Relaxed structures from a DFT study of the basal 90° Shockley partial in ZnO (P63mc)

They can include metastable forms and reference structures, such as a clean host or a free molecule. Learned potentials proposed many of the starting structures, and made any amorphous part.

A clean dipole's atoms and cell (144 O and 144 Zn atoms), relaxed in r2SCAN:
288
Lattice="17.5168 -15.7522 -0.0041 15.918 15.7522 -0.0049 0 0 6.4705" pbc="T T T"
O 3.589 -0.285 0.005
Zn 11.723 5.508 -0.003
O 15.085 -13.499 1.595
Zn 16.975 -12.785 1.592
O 17.012 -10.816 1.594
Zn 20.742 -10.161 1.595
Zn 15.181 -10.121 1.587
O 9.68 -8.188 1.597
O 15.173 -8.172 1.593
O 20.763 -8.161 1.593
Zn 22.646 -7.571 1.587
Zn 11.521 -7.485 1.597
Zn 17.03 -7.514 1.594
O 11.514 -5.558 1.597
O 17 -5.549 1.593
O 22.639 -5.546 1.577
Zn 20.742 -4.972 1.589
Zn 26.465 -4.99 1.601
Zn 9.64 -4.909 1.598
Zn 15.127 -4.858 1.596
O 9.576 -2.999 1.597
O 20.714 -2.972 1.586
O 4.216 -2.944 1.599
O 15.056 -2.903 1.594
O 26.518 -2.938 1.627
Zn 22.589 -2.423 1.582
Zn 28.448 -2.428 1.604
Zn 16.903 -2.292 1.594
Zn 6.082 -2.214 1.6
Zn 11.349 -2.193 1.596
O 22.327 -0.414 1.603
O 28.824 -0.419 1.587
O 0.871 -0.333 1.608
O 6.322 -0.281 1.599
O 11.425 -0.309 1.588
O 16.759 -0.321 1.587
Zn 20.362 0.264 1.618
Zn 30.813 0.286 1.566
Zn 2.773 0.382 1.607
Zn 8.38 0.363 1.596
Zn 14.846 0.355 1.589
Zn 25.627 0.42 1.602
O 20.232 2.226 1.595
O 14.646 2.341 1.592
O 25.641 2.312 1.597
O 3.104 2.369 1.602
O 8.798 2.365 1.595
Zn 10.72 2.825 1.593
Zn 16.503 2.935 1.591
Zn 5.024 2.978 1.601
Zn 22.028 2.964 1.623
Zn 27.491 3.042 1.573
O 10.754 4.895 1.594
O 16.447 4.909 1.593
O 21.985 4.892 1.597
O 5.082 4.987 1.598
O 27.463 4.959 1.589
Zn 8.882 5.493 1.595
Zn 14.566 5.546 1.593
Zn 20.103 5.56 1.593
Zn 25.612 5.644 1.591
O 8.897 7.543 1.595
O 14.552 7.534 1.593
O 20.085 7.502 1.594
Zn 10.781 8.13 1.595
Zn 16.417 8.174 1.593
Zn 21.923 8.202 1.591
O 16.442 10.147 1.594
O 21.934 10.129 1.594
O 10.804 10.156 1.596
Zn 14.59 10.764 1.595
Zn 20.112 10.864 1.594
O 14.657 12.752 1.595
Zn 16.539 13.442 1.596
Zn 17.562 -15.427 3.222
O 17.829 -13.448 3.214
Zn 19.725 -12.766 3.216
Zn 14.306 -12.735 3.213
O 14.279 -10.803 3.213
O 19.787 -10.778 3.213
Zn 12.442 -10.102 3.213
Zn 17.936 -10.148 3.212
O 12.426 -8.173 3.213
O 17.95 -8.173 3.212
O 23.585 -8.161 3.211
Zn 19.821 -7.551 3.211
Zn 25.478 -7.603 3.207
Zn 8.761 -7.527 3.215
Zn 14.27 -7.481 3.213
O 8.761 -5.606 3.217
O 19.803 -5.559 3.211
O 25.476 -5.56 3.208
O 14.244 -5.537 3.212
Zn 23.587 -5.003 3.21
Zn 6.909 -4.926 3.213
Zn 17.917 -4.925 3.211
Zn 12.371 -4.841 3.217
O 6.873 -3.009 3.21
O 17.861 -2.95 3.21
O 23.566 -2.977 3.21
O 29.384 -3.012 3.209
O 12.296 -2.911 3.223
Zn 25.456 -2.462 3.21
Zn 19.727 -2.387 3.21
Zn 8.705 -2.264 3.224
Zn 3.374 -2.243 3.219
Zn 14.108 -2.218 3.212
O 8.76 -0.39 3.236
O 19.517 -0.403 3.208
O 25.099 -0.411 3.21
O 31.564 -0.386 3.211
O 3.603 -0.288 3.199
O 14.024 -0.26 3.225
Zn 17.621 0.309 3.205
Zn 23.13 0.287 3.211
Zn 5.602 0.372 3.23
Zn 12.06 0.383 3.197
Zn 28.472 0.45 3.207
O 22.973 2.232 3.21
O 17.45 2.279 3.211
O 28.316 2.334 3.208
O 5.94 2.383 3.221
O 11.79 2.387 3.206
Zn 7.872 2.895 3.245
Zn 19.285 2.917 3.211
Zn 13.663 2.951 3.203
Zn 24.75 3.041 3.209
O 7.911 4.943 3.221
O 13.622 4.947 3.208
O 19.228 4.872 3.212
O 24.726 4.951 3.209
Zn 11.723 5.507 3.191
Zn 6.057 5.563 3.217
Zn 17.353 5.555 3.211
Zn 22.852 5.609 3.21
O 11.73 7.532 3.206
O 17.333 7.519 3.211
O 22.838 7.532 3.211
Zn 13.609 8.133 3.211
Zn 19.183 8.198 3.208
O 13.642 10.133 3.213
O 19.205 10.146 3.204
Zn 11.787 10.73 3.213
Zn 17.368 10.822 3.211
O 17.416 12.787 3.209
Zn 13.765 13.37 3.214
O 15.084 -13.497 4.832
Zn 16.973 -12.782 4.835
O 17.012 -10.814 4.831
Zn 20.741 -10.157 4.829
Zn 15.18 -10.121 4.84
O 9.679 -8.19 4.833
O 15.172 -8.172 4.833
O 20.763 -8.158 4.83
Zn 22.646 -7.569 4.834
Zn 11.52 -7.49 4.831
Zn 17.03 -7.515 4.83
O 11.512 -5.565 4.832
O 17.001 -5.55 4.829
O 22.639 -5.545 4.844
Zn 20.741 -4.972 4.832
Zn 26.467 -4.998 4.817
Zn 9.642 -4.908 4.834
Zn 15.128 -4.859 4.829
O 4.176 -2.982 4.836
O 9.591 -2.994 4.833
O 20.712 -2.972 4.834
O 15.061 -2.905 4.828
O 26.517 -2.943 4.792
Zn 22.588 -2.423 4.837
Zn 28.446 -2.428 4.813
Zn 6.058 -2.268 4.836
Zn 16.905 -2.292 4.827
Zn 11.367 -2.187 4.831
O 6.103 -0.386 4.844
O 22.324 -0.415 4.817
O 28.818 -0.418 4.828
O 0.898 -0.337 4.829
O 16.778 -0.321 4.832
O 11.283 -0.243 4.826
Zn 20.357 0.262 4.802
Zn 2.826 0.356 4.832
Zn 9.294 0.392 4.828
Zn 14.883 0.378 4.827
Zn 25.629 0.421 4.817
O 20.232 2.224 4.825
O 25.642 2.314 4.821
O 3.102 2.354 4.834
O 8.923 2.395 4.831
O 14.643 2.357 4.828
Zn 16.504 2.942 4.83
Zn 5.012 2.975 4.833
Zn 10.816 2.955 4.828
Zn 22.027 2.965 4.797
Zn 27.493 3.043 4.845
O 16.443 4.915 4.829
O 21.983 4.893 4.823
O 5.078 4.986 4.833
O 10.777 4.968 4.829
O 27.464 4.959 4.829
Zn 8.889 5.519 4.832
Zn 14.557 5.544 4.829
Zn 20.103 5.566 4.828
Zn 25.612 5.642 4.829
O 14.55 7.533 4.83
O 20.084 7.509 4.829
O 8.898 7.56 4.832
Zn 10.791 8.118 4.83
Zn 16.416 8.172 4.83
Zn 21.926 8.204 4.83
O 10.806 10.15 4.829
O 16.446 10.146 4.83
O 21.936 10.133 4.83
Zn 14.593 10.763 4.829
Zn 20.1 10.836 4.83
O 14.663 12.752 4.83
Zn 16.548 13.439 4.83
Zn 30.804 0.289 4.852
Zn 17.592 -15.432 6.442
O 17.837 -13.451 6.448
Zn 14.253 -12.782 6.45
Zn 19.732 -12.767 6.446
O 14.269 -10.834 6.449
O 19.79 -10.779 6.447
Zn 12.448 -10.096 6.449
Zn 17.94 -10.149 6.448
O 12.428 -8.17 6.45
O 17.949 -8.175 6.447
O 23.594 -8.168 6.446
Zn 19.819 -7.552 6.447
Zn 25.481 -7.591 6.447
Zn 8.757 -7.529 6.45
Zn 14.27 -7.473 6.448
O 8.761 -5.608 6.45
O 19.795 -5.563 6.446
O 14.245 -5.532 6.448
O 25.491 -5.542 6.445
Zn 23.616 -4.952 6.445
Zn 17.915 -4.918 6.447
Zn 12.369 -4.84 6.447
O 29.36 -3.002 6.443
O 12.296 -2.911 6.438
O 17.862 -2.942 6.447
O 23.665 -2.888 6.445
Zn 19.722 -2.364 6.446
Zn 25.591 -2.435 6.444
Zn 8.705 -2.268 6.446
Zn 14.109 -2.22 6.446
O 8.767 -0.393 6.426
O 19.555 -0.377 6.447
O 26.081 -0.409 6.445
O 31.605 -0.41 6.441
O 14.023 -0.263 6.427
Zn 17.644 0.31 6.449
Zn 28.073 0.308 6.445
Zn 5.58 0.378 6.449
Zn 22.751 0.412 6.444
O 28.292 2.249 6.444
O 17.456 2.28 6.445
O 22.954 2.292 6.445
O 5.936 2.385 6.449
Zn 7.869 2.893 6.416
Zn 19.295 2.913 6.445
Zn 24.766 3.03 6.445
O 7.912 4.939 6.44
O 13.622 4.947 6.449
O 19.231 4.87 6.445
O 24.727 4.942 6.445
Zn 6.059 5.558 6.449
Zn 17.356 5.553 6.446
Zn 22.849 5.592 6.445
O 17.334 7.517 6.447
O 22.837 7.519 6.446
Zn 13.608 8.139 6.448
Zn 19.183 8.198 6.449
O 13.637 10.14 6.447
Zn 11.779 10.736 6.447
Zn 17.367 10.824 6.449
Zn 13.754 13.353 6.446
Zn 6.91 -4.925 6.455
O 6.875 -3.008 6.46
Zn 3.373 -2.241 6.452
Zn 12.066 0.385 6.452
O 11.79 2.388 6.45
Zn 13.663 2.952 6.452
O 11.73 7.532 6.453
O 19.204 10.146 6.455
O 17.414 12.789 6.452

A clean dipole's atoms and cell (144 O and 144 Zn atoms), relaxed in r2SCAN:
288
Lattice="17.5067 -15.7593 -0.0041 15.8919 15.7593 -0.005 0 0 6.4705" pbc="T T T"
O 16.193 -13.492 -0.002
Zn 18.08 -12.787 -0.002
O 12.667 -10.807 -0.002
O 18.137 -10.809 -0.002
Zn 21.895 -10.173 -0.003
Zn 16.296 -10.149 -0.002
O 10.814 -8.162 -0.002
O 16.3 -8.185 -0.003
O 21.917 -8.161 -0.004
Zn 23.806 -7.585 -0.005
Zn 12.654 -7.463 -0.002
Zn 18.164 -7.541 -0.003
O 7.139 -5.618 -0.001
O 18.137 -5.565 -0.004
O 12.633 -5.53 -0.003
O 23.805 -5.543 -0.006
Zn 21.908 -4.99 -0.005
Zn 27.62 -5.025 -0.007
Zn 10.756 -4.858 -0.002
Zn 16.265 -4.887 -0.004
O 5.283 -2.982 0.002
O 21.895 -2.975 -0.005
O 27.688 -2.998 -0.006
O 10.682 -2.942 -0.002
Zn 23.779 -2.44 -0.006
Zn 29.601 -2.427 -0.007
Zn 7.147 -2.275 0
Zn 18.056 -2.332 -0.005
O 7.271 -0.399 0.002
O 29.916 -0.423 -0.007
O 2.013 -0.305 0.003
Zn 21.479 0.25 -0.006
Zn 31.845 0.294 -0.006
Zn 3.946 0.382 0.004
Zn 26.729 0.469 -0.006
O 21.36 2.208 -0.006
O 4.257 2.381 0.002
O 26.693 2.353 -0.006
Zn 6.182 2.955 0
Zn 28.59 3.027 -0.007
O 23.092 4.939 -0.007
O 6.24 4.974 -0.001
Zn 15.712 5.555 -0.005
Zn 21.203 5.578 -0.006
Zn 26.729 5.678 -0.007
O 10.057 7.526 -0.003
O 15.691 7.531 -0.004
O 21.19 7.511 -0.005
Zn 11.939 8.12 -0.004
Zn 17.547 8.193 -0.005
Zn 23.025 8.22 -0.007
O 11.969 10.136 -0.003
O 17.571 10.155 -0.004
Zn 15.724 10.798 -0.004
Zn 21.196 10.851 -0.005
O 15.784 12.776 -0.003
Zn 17.658 13.485 -0.003
O 18.959 -13.43 1.616
Zn 15.357 -12.798 1.616
O 15.384 -10.839 1.616
O 20.929 -10.772 1.614
Zn 19.074 -10.162 1.615
Zn 13.567 -10.103 1.616
O 13.548 -8.167 1.615
O 19.093 -8.176 1.614
O 24.739 -8.19 1.612
Zn 20.97 -7.569 1.613
Zn 9.898 -7.499 1.616
Zn 15.399 -7.492 1.615
O 9.897 -5.578 1.616
O 20.954 -5.565 1.613
O 26.637 -5.588 1.611
O 15.365 -5.539 1.614
Zn 19.066 -4.955 1.613
Zn 24.777 -4.976 1.612
Zn 8.031 -4.932 1.616
Zn 13.496 -4.828 1.614
O 7.98 -3.023 1.617
O 19.021 -2.969 1.612
O 13.417 -2.882 1.613
O 24.813 -2.91 1.611
Zn 20.89 -2.413 1.612
Zn 26.741 -2.444 1.611
Zn 4.493 -2.216 1.619
Zn 9.761 -2.212 1.618
Zn 15.253 -2.248 1.613
O 20.684 -0.417 1.611
O 27.094 -0.413 1.612
O 32.672 -0.368 1.611
O 4.718 -0.276 1.622
O 9.802 -0.329 1.611
O 15.133 -0.282 1.611
Zn 1.176 0.345 1.621
Zn 18.768 0.277 1.611
Zn 29.181 0.284 1.611
Zn 6.804 0.363 1.619
Zn 13.218 0.39 1.609
Zn 23.974 0.44 1.61
O 18.593 2.243 1.612
O 29.357 2.241 1.611
O 24.052 2.326 1.611
O 7.12 2.378 1.618
O 12.977 2.379 1.611
Zn 9.056 2.832 1.613
Zn 20.417 2.907 1.611
Zn 3.354 2.99 1.62
Zn 14.844 2.953 1.612
Zn 25.861 3.093 1.611
O 9.08 4.904 1.614
O 14.787 4.936 1.613
O 20.353 4.856 1.612
O 25.829 4.998 1.611
Zn 7.227 5.53 1.617
Zn 12.895 5.535 1.613
Zn 18.478 5.553 1.612
Zn 23.961 5.646 1.611
O 12.89 7.538 1.614
O 18.45 7.508 1.613
O 23.948 7.565 1.611
Zn 9.123 8.131 1.615
Zn 14.761 8.158 1.613
Zn 20.289 8.207 1.612
O 14.79 10.145 1.614
O 20.305 10.143 1.613
Zn 12.932 10.74 1.614
Zn 18.479 10.854 1.613
O 13.008 12.741 1.615
O 18.512 12.809 1.615
Zn 14.895 13.406 1.615
O 16.193 -13.492 3.234
Zn 18.08 -12.787 3.233
O 12.667 -10.807 3.234
O 18.137 -10.809 3.233
Zn 21.895 -10.174 3.232
Zn 16.296 -10.149 3.233
O 10.814 -8.162 3.233
O 16.3 -8.185 3.232
O 21.917 -8.161 3.231
Zn 23.806 -7.585 3.23
Zn 12.654 -7.463 3.233
Zn 18.164 -7.541 3.232
O 7.139 -5.618 3.234
O 18.137 -5.565 3.231
O 12.633 -5.53 3.232
O 23.805 -5.543 3.229
Zn 21.908 -4.99 3.23
Zn 27.62 -5.025 3.229
Zn 10.756 -4.858 3.233
Zn 16.265 -4.887 3.232
O 5.283 -2.982 3.237
O 21.895 -2.975 3.23
O 27.688 -2.998 3.229
O 10.682 -2.942 3.233
O 16.199 -2.922 3.23
Zn 23.779 -2.44 3.229
Zn 29.601 -2.427 3.228
Zn 7.147 -2.275 3.235
Zn 18.056 -2.332 3.23
Zn 12.468 -2.186 3.231
O 7.271 -0.398 3.236
O 17.901 -0.356 3.229
O 23.514 -0.408 3.228
O 29.916 -0.423 3.228
O 2.013 -0.305 3.238
O 12.398 -0.237 3.226
Zn 21.479 0.25 3.229
Zn 16.007 0.342 3.228
Zn 31.844 0.294 3.229
Zn 3.946 0.382 3.24
Zn 10.376 0.372 3.229
Zn 26.729 0.469 3.229
O 21.36 2.207 3.229
O 15.804 2.315 3.229
O 4.257 2.382 3.237
O 10.097 2.386 3.23
O 26.694 2.353 3.229
Zn 11.976 2.945 3.229
Zn 17.655 2.922 3.229
Zn 6.182 2.955 3.235
Zn 23.121 3.025 3.228
Zn 28.59 3.027 3.229
O 17.588 4.888 3.23
O 23.092 4.939 3.228
O 6.24 4.974 3.234
O 11.946 4.952 3.23
Zn 10.042 5.48 3.232
Zn 15.712 5.555 3.23
Zn 21.203 5.578 3.229
Zn 26.729 5.678 3.229
O 10.057 7.526 3.232
O 15.691 7.531 3.231
O 21.19 7.511 3.23
Zn 11.939 8.12 3.231
Zn 17.547 8.193 3.23
Zn 23.025 8.22 3.229
O 11.969 10.136 3.232
O 17.571 10.155 3.231
Zn 15.724 10.798 3.231
Zn 21.196 10.851 3.23
O 15.784 12.776 3.232
Zn 17.658 13.485 3.232
O 20.929 -10.772 4.849
O 19.093 -8.176 4.849
O 24.739 -8.19 4.847
Zn 20.97 -7.569 4.849
Zn 15.399 -7.492 4.85
O 20.954 -5.565 4.848
O 26.637 -5.588 4.846
O 15.365 -5.539 4.849
Zn 19.066 -4.955 4.849
Zn 24.777 -4.976 4.847
Zn 13.496 -4.828 4.849
O 19.021 -2.969 4.848
O 13.417 -2.882 4.848
O 24.813 -2.91 4.846
Zn 20.89 -2.413 4.847
Zn 26.741 -2.444 4.846
Zn 15.253 -2.248 4.848
O 20.684 -0.417 4.846
O 27.093 -0.413 4.847
O 32.672 -0.368 4.846
O 9.802 -0.329 4.845
O 15.133 -0.282 4.846
Zn 18.768 0.277 4.847
Zn 29.181 0.284 4.846
Zn 13.218 0.39 4.844
Zn 23.974 0.44 4.845
O 18.593 2.243 4.847
O 29.357 2.241 4.846
O 24.052 2.326 4.846
O 12.977 2.379 4.847
Zn 9.056 2.832 4.848
Zn 20.417 2.907 4.847
Zn 14.844 2.953 4.847
Zn 25.861 3.093 4.846
O 9.08 4.904 4.849
O 14.787 4.936 4.848
O 20.353 4.856 4.847
O 25.829 4.998 4.846
Zn 12.895 5.535 4.848
Zn 18.478 5.553 4.847
Zn 23.961 5.646 4.846
O 12.89 7.538 4.849
O 18.45 7.508 4.848
O 23.948 7.565 4.846
Zn 14.761 8.158 4.848
Zn 20.289 8.207 4.847
O 14.79 10.145 4.849
O 20.305 10.143 4.848
Zn 12.932 10.74 4.849
Zn 18.479 10.854 4.849
O 13.008 12.741 4.85
O 18.512 12.809 4.85
Zn 14.895 13.406 4.85
O 18.959 -13.43 4.851
Zn 15.357 -12.798 4.851
O 15.384 -10.839 4.851
Zn 19.074 -10.162 4.85
Zn 13.567 -10.103 4.851
O 13.548 -8.167 4.85
Zn 9.898 -7.499 4.851
O 9.897 -5.578 4.851
Zn 8.031 -4.932 4.851
O 7.98 -3.023 4.852
Zn 4.493 -2.216 4.855
Zn 9.761 -2.212 4.853
O 4.718 -0.277 4.857
Zn 1.176 0.345 4.856
Zn 6.806 0.362 4.854
O 7.12 2.377 4.853
Zn 3.354 2.99 4.855
Zn 7.227 5.53 4.852
Zn 9.123 8.131 4.85
O 16.199 -2.922 6.465
Zn 12.468 -2.186 6.466
O 17.901 -0.356 6.464
O 23.514 -0.408 6.463
O 12.398 -0.237 6.461
Zn 16.007 0.342 6.464
Zn 10.376 0.372 6.464
O 15.804 2.315 6.464
O 10.097 2.386 6.466
Zn 11.976 2.945 6.464
Zn 17.655 2.922 6.464
Zn 23.121 3.025 6.463
O 17.588 4.888 6.465
O 11.946 4.952 6.466
Zn 10.042 5.48 6.467

The stacking fault alone (6 O and 6 Zn atoms), relaxed in r2SCAN:
12
Lattice="2.8018 0 1.6176 -1.8679 15.6536 0 0 0 3.2352" pbc="T T T"
Zn -0.934 8.142 1.618
O -0.934 10.118 1.618
Zn -0.934 13.357 1.618
O -0.934 15.337 1.618
Zn 0 0.317 3.235
O 0 2.297 3.235
Zn 1.868 2.929 3.235
O 1.868 4.905 3.235
Zn 0 5.536 3.235
O 0 7.511 3.235
Zn 0 10.749 3.235
O 0 12.724 3.235

A clean dipole's atoms and cell (144 O and 144 Zn atoms), relaxed in r2SCAN:
288
Lattice="16.8116 -15.6322 -0.005 16.8138 15.6322 -0.005 0 0 6.4705" pbc="T T T"
O 14.943 -13.341 1.595
Zn 16.811 -12.714 1.594
O 16.812 -10.735 1.594
Zn 14.944 -10.108 1.594
Zn 20.548 -10.108 1.593
O 9.34 -8.13 1.596
O 14.944 -8.13 1.594
O 20.548 -8.13 1.593
Zn 11.208 -7.503 1.595
Zn 16.812 -7.503 1.593
Zn 22.416 -7.503 1.592
O 11.208 -5.525 1.595
O 16.813 -5.525 1.593
O 22.417 -5.525 1.592
Zn 9.341 -4.898 1.596
Zn 14.945 -4.898 1.594
Zn 20.549 -4.898 1.593
Zn 26.153 -4.898 1.591
O 3.736 -2.919 1.598
O 9.34 -2.919 1.596
O 14.944 -2.919 1.594
O 20.548 -2.919 1.593
O 26.153 -2.919 1.591
Zn 5.604 -2.292 1.597
Zn 11.208 -2.292 1.595
Zn 16.812 -2.292 1.594
Zn 22.416 -2.292 1.592
Zn 28.021 -2.292 1.59
O 5.604 -0.314 1.597
O 11.209 -0.314 1.595
O 16.813 -0.314 1.594
O 22.417 -0.314 1.592
O 28.021 -0.314 1.59
Zn 3.736 0.313 1.598
Zn 9.341 0.313 1.596
Zn 14.945 0.313 1.594
Zn 20.549 0.313 1.593
Zn 26.153 0.313 1.591
Zn 31.758 0.313 1.589
O 3.736 2.291 1.598
O 9.34 2.292 1.597
O 14.944 2.292 1.595
O 20.549 2.292 1.593
O 26.153 2.292 1.591
Zn 5.604 2.918 1.597
Zn 11.208 2.918 1.596
Zn 16.812 2.918 1.594
Zn 22.416 2.919 1.592
Zn 28.021 2.919 1.591
O 5.605 4.897 1.597
O 11.209 4.897 1.595
O 16.813 4.897 1.594
O 22.417 4.897 1.592
O 28.022 4.897 1.59
Zn 9.341 5.524 1.596
Zn 14.945 5.524 1.594
Zn 20.55 5.524 1.593
Zn 26.154 5.524 1.591
O 9.341 7.502 1.596
O 14.945 7.502 1.594
O 20.549 7.502 1.592
Zn 11.209 8.129 1.595
Zn 16.813 8.129 1.593
Zn 22.417 8.129 1.592
O 11.209 10.108 1.595
O 16.814 10.108 1.593
O 22.418 10.108 1.592
Zn 14.946 10.735 1.594
Zn 20.55 10.734 1.592
O 14.945 12.713 1.594
Zn 16.813 13.34 1.593
O 16.814 15.318 1.594
O 17.745 -13.341 3.212
Zn 14.009 -12.714 3.213
Zn 19.613 -12.714 3.211
O 14.01 -10.735 3.212
O 19.614 -10.735 3.211
Zn 12.142 -10.108 3.213
Zn 17.746 -10.109 3.211
O 12.142 -8.13 3.213
O 17.746 -8.13 3.211
O 23.35 -8.13 3.209
Zn 8.406 -7.503 3.213
Zn 14.01 -7.503 3.212
Zn 19.614 -7.503 3.21
Zn 25.218 -7.503 3.208
O 8.406 -5.525 3.213
O 14.01 -5.525 3.212
O 19.615 -5.525 3.21
O 25.219 -5.525 3.208
Zn 6.538 -4.898 3.214
Zn 12.143 -4.898 3.213
Zn 17.747 -4.898 3.211
Zn 23.351 -4.898 3.209
O 6.538 -2.919 3.215
O 12.142 -2.919 3.213
O 17.746 -2.919 3.211
O 23.351 -2.919 3.209
O 28.955 -2.919 3.208
Zn 2.802 -2.292 3.215
Zn 8.406 -2.292 3.214
Zn 14.01 -2.292 3.212
Zn 19.614 -2.292 3.21
Zn 25.219 -2.292 3.209
Zn 30.823 -2.292 3.207
O 2.802 -0.314 3.216
O 8.406 -0.314 3.214
O 14.011 -0.314 3.212
O 19.615 -0.314 3.21
O 25.219 -0.314 3.209
O 30.823 -0.314 3.207
Zn 0.934 0.313 3.216
Zn 6.539 0.313 3.215
Zn 12.143 0.313 3.213
Zn 17.747 0.313 3.211
Zn 23.351 0.313 3.21
Zn 28.956 0.313 3.208
O 6.538 2.292 3.215
O 12.142 2.292 3.213
O 17.746 2.292 3.212
O 23.351 2.292 3.21
O 28.955 2.292 3.208
Zn 8.406 2.918 3.214
Zn 14.01 2.918 3.212
Zn 19.614 2.918 3.211
Zn 25.219 2.919 3.209
O 8.407 4.897 3.214
O 14.011 4.897 3.212
O 19.615 4.897 3.21
O 25.22 4.897 3.209
Zn 6.539 5.524 3.215
Zn 12.143 5.524 3.213
Zn 17.747 5.524 3.211
Zn 23.352 5.524 3.209
O 12.143 7.502 3.212
O 17.747 7.502 3.211
O 23.351 7.502 3.209
Zn 14.011 8.129 3.212
Zn 19.615 8.129 3.21
O 14.012 10.108 3.212
O 19.616 10.108 3.21
Zn 12.144 10.734 3.213
Zn 17.748 10.734 3.211
O 17.747 12.713 3.211
O 14.943 -13.341 4.83
Zn 16.811 -12.714 4.829
O 16.812 -10.735 4.829
Zn 14.944 -10.108 4.83
Zn 20.548 -10.108 4.828
O 9.34 -8.13 4.831
O 14.944 -8.13 4.829
O 20.548 -8.13 4.828
Zn 11.208 -7.503 4.83
Zn 16.812 -7.503 4.828
Zn 22.416 -7.503 4.827
O 11.208 -5.525 4.83
O 16.813 -5.525 4.828
O 22.417 -5.525 4.827
Zn 9.341 -4.898 4.831
Zn 14.945 -4.898 4.829
Zn 20.549 -4.898 4.828
Zn 26.153 -4.898 4.826
O 3.736 -2.919 4.833
O 9.34 -2.919 4.831
O 14.944 -2.919 4.829
O 20.548 -2.919 4.828
O 26.153 -2.919 4.826
Zn 5.604 -2.292 4.832
Zn 11.208 -2.292 4.83
Zn 16.812 -2.292 4.829
Zn 22.416 -2.292 4.827
Zn 28.021 -2.292 4.825
O 5.604 -0.314 4.832
O 11.209 -0.314 4.83
O 16.813 -0.314 4.829
O 22.417 -0.314 4.827
O 28.021 -0.314 4.826
Zn 3.736 0.313 4.833
Zn 9.341 0.313 4.831
Zn 14.945 0.313 4.83
Zn 20.549 0.313 4.828
Zn 26.153 0.313 4.826
Zn 31.758 0.313 4.825
O 3.736 2.291 4.833
O 9.34 2.292 4.832
O 14.944 2.292 4.83
O 20.549 2.292 4.828
O 26.153 2.292 4.827
Zn 5.604 2.918 4.833
Zn 11.208 2.918 4.831
Zn 16.812 2.918 4.829
Zn 22.416 2.919 4.828
Zn 28.021 2.918 4.826
O 5.605 4.897 4.832
O 11.209 4.897 4.83
O 16.813 4.897 4.829
O 22.417 4.897 4.827
O 28.022 4.897 4.825
Zn 9.341 5.524 4.831
Zn 14.945 5.524 4.83
Zn 20.55 5.524 4.828
Zn 26.154 5.524 4.826
O 9.341 7.502 4.831
O 14.945 7.502 4.829
O 20.549 7.502 4.828
Zn 11.209 8.129 4.83
Zn 16.813 8.129 4.828
Zn 22.417 8.129 4.827
O 11.209 10.108 4.83
O 16.814 10.108 4.828
O 22.418 10.108 4.827
Zn 14.946 10.734 4.829
Zn 20.55 10.734 4.828
O 14.945 12.713 4.83
Zn 16.813 13.34 4.829
O 16.814 15.318 4.829
O 17.745 -13.341 6.447
Zn 14.009 -12.714 6.448
Zn 19.613 -12.714 6.446
O 14.01 -10.735 6.447
O 19.614 -10.735 6.446
Zn 12.142 -10.108 6.448
Zn 17.746 -10.109 6.446
O 12.142 -8.13 6.448
O 17.746 -8.13 6.446
O 23.35 -8.13 6.444
Zn 8.406 -7.503 6.449
Zn 14.01 -7.503 6.447
Zn 19.614 -7.503 6.445
Zn 25.218 -7.503 6.444
O 8.406 -5.525 6.449
O 14.01 -5.525 6.447
O 19.615 -5.525 6.445
O 25.219 -5.525 6.444
Zn 6.538 -4.898 6.45
Zn 12.143 -4.898 6.448
Zn 17.747 -4.898 6.446
Zn 23.351 -4.898 6.445
O 6.538 -2.919 6.45
O 12.142 -2.919 6.448
O 17.746 -2.919 6.446
O 23.351 -2.919 6.445
O 28.955 -2.919 6.443
Zn 8.406 -2.292 6.449
Zn 14.01 -2.292 6.447
Zn 19.614 -2.292 6.446
Zn 25.219 -2.292 6.444
Zn 30.823 -2.292 6.442
O 8.406 -0.314 6.449
O 14.011 -0.314 6.447
O 19.615 -0.314 6.446
O 25.219 -0.314 6.444
O 30.823 -0.314 6.442
Zn 6.539 0.313 6.45
Zn 12.143 0.313 6.448
Zn 17.747 0.313 6.446
Zn 23.351 0.313 6.445
Zn 28.956 0.313 6.443
O 12.142 2.292 6.448
O 17.746 2.292 6.447
O 23.351 2.292 6.445
O 28.955 2.292 6.443
Zn 8.406 2.918 6.449
Zn 14.01 2.918 6.448
Zn 19.614 2.918 6.446
Zn 25.219 2.919 6.444
O 8.407 4.897 6.449
O 14.011 4.897 6.447
O 19.615 4.897 6.446
O 25.22 4.897 6.444
Zn 6.539 5.524 6.45
Zn 12.143 5.524 6.448
Zn 17.747 5.524 6.446
Zn 23.352 5.524 6.445
O 12.143 7.502 6.448
O 17.747 7.502 6.446
O 23.352 7.502 6.444
Zn 14.011 8.129 6.447
Zn 19.615 8.129 6.445
O 14.012 10.108 6.447
O 19.616 10.108 6.445
Zn 12.144 10.734 6.448
Zn 17.748 10.734 6.446
O 17.747 12.713 6.446
Zn 2.802 -2.292 6.451
O 2.802 -0.314 6.451
Zn 0.934 0.313 6.451
O 6.538 2.291 6.45
